Relaxed structures from a DFT study of the aqueous cleavage of the Si-C bond of Si(OH)3-CH3 (a cluster model of a low-k organosilicate) by F⁻; 3 further explicit waters

They can include metastable forms and fragments. Learned potentials proposed many of the starting structures.

The reactants' complex (1 C, 1 F, 12 H, 6 O and 1 Si atoms, charge -1, singlet), relaxed in B3LYP-D4 in a continuum of water:
21
pbc="F F F"
O -1.089 -0.186 -1.928
Si 0.067 0.899 -1.461
O 1.564 0.2 -1.512
O -0.25 1.423 0.071
C 0.048 2.322 -2.632
F -0.23 -0.574 1.764
O 1.99 -1.41 0.659
O -1.806 -1.862 0.117
O -0.478 -0.403 4.371
H -1.383 -0.846 -1.25
H 1.787 -0.426 -0.775
H -0.259 0.726 0.782
H -0.932 2.826 -2.619
H 0.82 3.06 -2.365
H 0.243 1.98 -3.661
H 1.895 -2.354 0.459
H 1.16 -1.163 1.148
H -1.229 -1.446 0.812
H -1.463 -2.762 0.009
H -0.079 0.441 4.626
H -0.376 -0.444 3.384

The products' complex (1 C, 1 F, 12 H, 6 O and 1 Si atoms, charge -1, singlet), relaxed in B3LYP-D4 in a continuum of water:
21
pbc="F F F"
O 0.375 -2.484 1.038
Si 0.558 -1.907 -0.504
O 1.481 -0.638 -0.645
O -0.918 -1.797 -1.212
C -1.178 0.839 1.591
F 1.223 -3.227 -1.196
O 0.769 1.623 -1.726
O 2.594 0.456 1.503
O -1.701 0.617 -2.181
H 0.04 -1.857 1.695
H -1.717 0.064 1.028
H -1.212 -0.917 -1.565
H -0.642 1.491 0.887
H -0.455 0.363 2.27
H -1.894 1.433 2.177
H 1.064 0.755 -1.296
H 0.79 2.279 -1.014
H 1.847 0.756 2.041
H 2.168 0.027 0.704
H -2.343 1.017 -1.575
H -0.852 1.107 -2.02

An intermediate (1 C, 1 F, 12 H, 6 O and 1 Si atoms, charge -1, singlet), relaxed in B3LYP-D4 in a continuum of water:
21
pbc="F F F"
O -0.826 -1.076 0.528
Si 0.248 -0.85 -0.775
O 1.846 -0.331 -0.496
O -0.323 0.821 -0.85
C -0.237 -1.316 -2.531
F 0.811 -2.531 -0.466
O -1.896 0.418 2.534
O -0.376 2.445 1.3
O 2.259 1.497 1.578
H -0.758 -1.974 0.883
H 2.453 -1.077 -0.386
H 0.045 1.306 -1.601
H -0.282 -0.444 -3.202
H 0.447 -2.06 -2.966
H -1.245 -1.768 -2.519
H -2.847 0.506 2.367
H -1.552 -0.125 1.78
H -0.359 1.892 0.472
H -0.943 1.908 1.892
H 2.166 0.844 0.847
H 1.369 1.914 1.61
